Relaxed surfaces of N4B10O9 (Amm2)

Miller indices refer to the conventional cell with roughly a = 12.4 Å, b = 15.0 Å, c = 8.7 Å. A slab's termination, or an adsorbate's site, needn't be the most stable one. Unless it was free, the lattice is the bulk crystal's, which may come from another functional.

A (100) slab (30 B, 12 N and 27 O atoms), relaxed in r2SCAN with the first 30 atoms held:
69
Lattice="8.6884 0 0 4.3555 7.5178 0 0 0 22.5899" pbc="T T F"
O 7.06 2.825 9.719
O 5.194 1.422 9.753
B 5.709 2.697 9.756
O 9.21 3.737 9.753
O 4.867 3.781 9.787
B 7.848 3.93 9.756
O 7.333 5.202 9.787
O 3.269 0.004 9.918
B 3.845 1.238 9.874
B 3.515 3.591 9.884
O 11.402 4.692 9.918
B 10.046 4.811 9.874
B 8.175 6.276 9.884
O 2.998 2.32 9.958
O 9.534 6.087 9.958
B 3.029 0.116 12.86
O 8.175 0.891 12.86
B 0.837 1.014 12.86
O 3.556 1.388 12.86
O 1.35 2.289 12.86
B 2.7 2.47 12.86
O 3.286 3.703 12.86
B 11.425 4.955 12.86
O 10.06 5.136 12.86
O 3.575 6.03 12.86
B 9.553 6.42 12.86
O 8.192 6.531 12.86
B 11.748 7.302 12.86
O 6.034 7.447 12.86
O 10.386 7.497 12.86
N 1.428 0.034 6.591
B 2.872 0.035 6.605
N 5.772 0.034 6.583
B 7.221 0.035 6.592
N 3.602 1.287 6.614
B 5.052 1.286 6.599
N 7.947 1.287 6.583
B 9.394 1.287 6.592
B 2.877 2.541 6.6
N 5.776 2.541 6.602
B 7.226 2.538 6.596
N 10.12 2.54 6.583
N 3.605 3.793 6.609
B 5.055 3.796 6.596
N 7.95 3.794 6.602
B 9.399 3.791 6.599
N 5.78 5.046 6.579
B 7.225 5.047 6.596
N 10.124 5.046 6.614
B 11.574 5.05 6.605
B 5.057 6.3 6.594
N 7.954 6.3 6.609
B 9.403 6.302 6.6
N 12.298 6.3 6.591
O 3.003 2.344 15.703
O 9.51 6.094 15.703
O 3.272 0.035 15.79
O 11.374 4.705 15.79
B 3.843 1.267 15.87
B 3.499 3.616 15.852
B 10.021 4.827 15.87
B 8.161 6.303 15.852
O 5.172 1.46 16.137
O 4.836 3.815 16.069
O 9.188 3.775 16.137
O 7.319 5.246 16.069
B 5.683 2.738 16.156
B 7.826 3.973 16.156
O 7.029 2.879 16.276
